Relaxed surfaces of Zr4GaC3 (P63/mmc)

Miller indices refer to the conventional cell with roughly a = 3.3 Å, c = 25.0 Å. A slab's termination, or an adsorbate's site, needn't be the most stable one. Unless it was free, the lattice is the bulk crystal's, which may come from another functional.

A (0001) slab with CZr2 beyond the crystal's formula (C7Ga2Zr10), relaxed in r2SCAN:
19
Lattice="3.3478 0 0 -1.6739 2.8993 0 0 0 42.4597" pbc="T T F"
Zr 0 1.933 7.583
C 0 0 8.706
Zr 1.674 0.966 10.149
C 0 1.933 11.556
Zr 0 0 12.731
Ga 1.674 0.966 15.011
Zr 0 0 17.285
C 0 1.933 18.447
Zr 1.674 0.966 19.918
C 0 0 21.23
Zr 0 1.933 22.541
C 1.674 0.966 24.013
Zr 0 0 25.175
Ga 0 1.933 27.449
Zr 0 0 29.728
C 1.674 0.966 30.904
Zr 0 1.933 32.31
C 0 0 33.754
Zr 1.674 0.966 34.876

A (0001) slab with C3Zr4 beyond the crystal's formula (C9Ga2Zr12), relaxed in r2SCAN:
23
Lattice="3.3478 0 0 -1.6739 2.8993 0 0 0 47.731" pbc="T T F"
Zr 0 0 7.528
C 1.674 0.966 8.636
Zr 0 1.933 10.137
C 0 0 11.445
Zr 1.674 0.966 12.75
C 0 1.933 14.226
Zr 0 0 15.384
Ga 1.674 0.966 17.654
Zr 0 0 19.919
C 0 1.933 21.084
Zr 1.674 0.966 22.553
C 0 0 23.866
Zr 0 1.933 25.178
C 1.674 0.966 26.647
Zr 0 0 27.812
Ga 0 1.933 30.077
Zr 0 0 32.347
C 1.674 0.966 33.505
Zr 0 1.933 34.981
C 0 0 36.286
Zr 1.674 0.966 37.594
C 0 1.933 39.095
Zr 0 0 40.203

A (0001) slab with C2GaZr4 beyond the crystal's formula (C8Ga3Zr12), relaxed in r2SCAN:
23
Lattice="3.3478 0 0 -1.6739 2.8993 0 0 0 49.6258" pbc="T T F"
Zr 0 1.933 7.605
C 1.674 0.966 8.841
Zr 0 0 10.115
Ga 0 1.933 12.372
Zr 0 0 14.656
C 1.674 0.966 15.814
Zr 0 1.933 17.289
C 0 0 18.598
Zr 1.674 0.966 19.912
C 0 1.933 21.382
Zr 0 0 22.546
Ga 1.674 0.966 24.813
Zr 0 0 27.08
C 0 1.933 28.244
Zr 1.674 0.966 29.714
C 0 0 31.027
Zr 0 1.933 32.337
C 1.674 0.966 33.812
Zr 0 0 34.969
Ga 0 1.933 37.253
Zr 0 0 39.511
C 1.674 0.966 40.784
Zr 0 1.933 42.02

A (0001) slab with Ga beyond the crystal's formula (C6Ga3Zr8), relaxed in r2SCAN:
17
Lattice="3.3478 0 0 -1.6739 2.8993 0 0 0 39.8342" pbc="T T F"
Ga 0 1.933 7.563
Zr 0 0 9.749
C 1.674 0.966 10.936
Zr 0 1.933 12.384
C 0 0 13.71
Zr 1.674 0.966 15.01
C 0 1.933 16.488
Zr 0 0 17.648
Ga 1.674 0.966 19.917
Zr 0 0 22.186
C 0 1.933 23.346
Zr 1.674 0.966 24.824
C 0 0 26.124
Zr 0 1.933 27.45
C 1.674 0.966 28.898
Zr 0 0 30.086
Ga 0 1.933 32.271
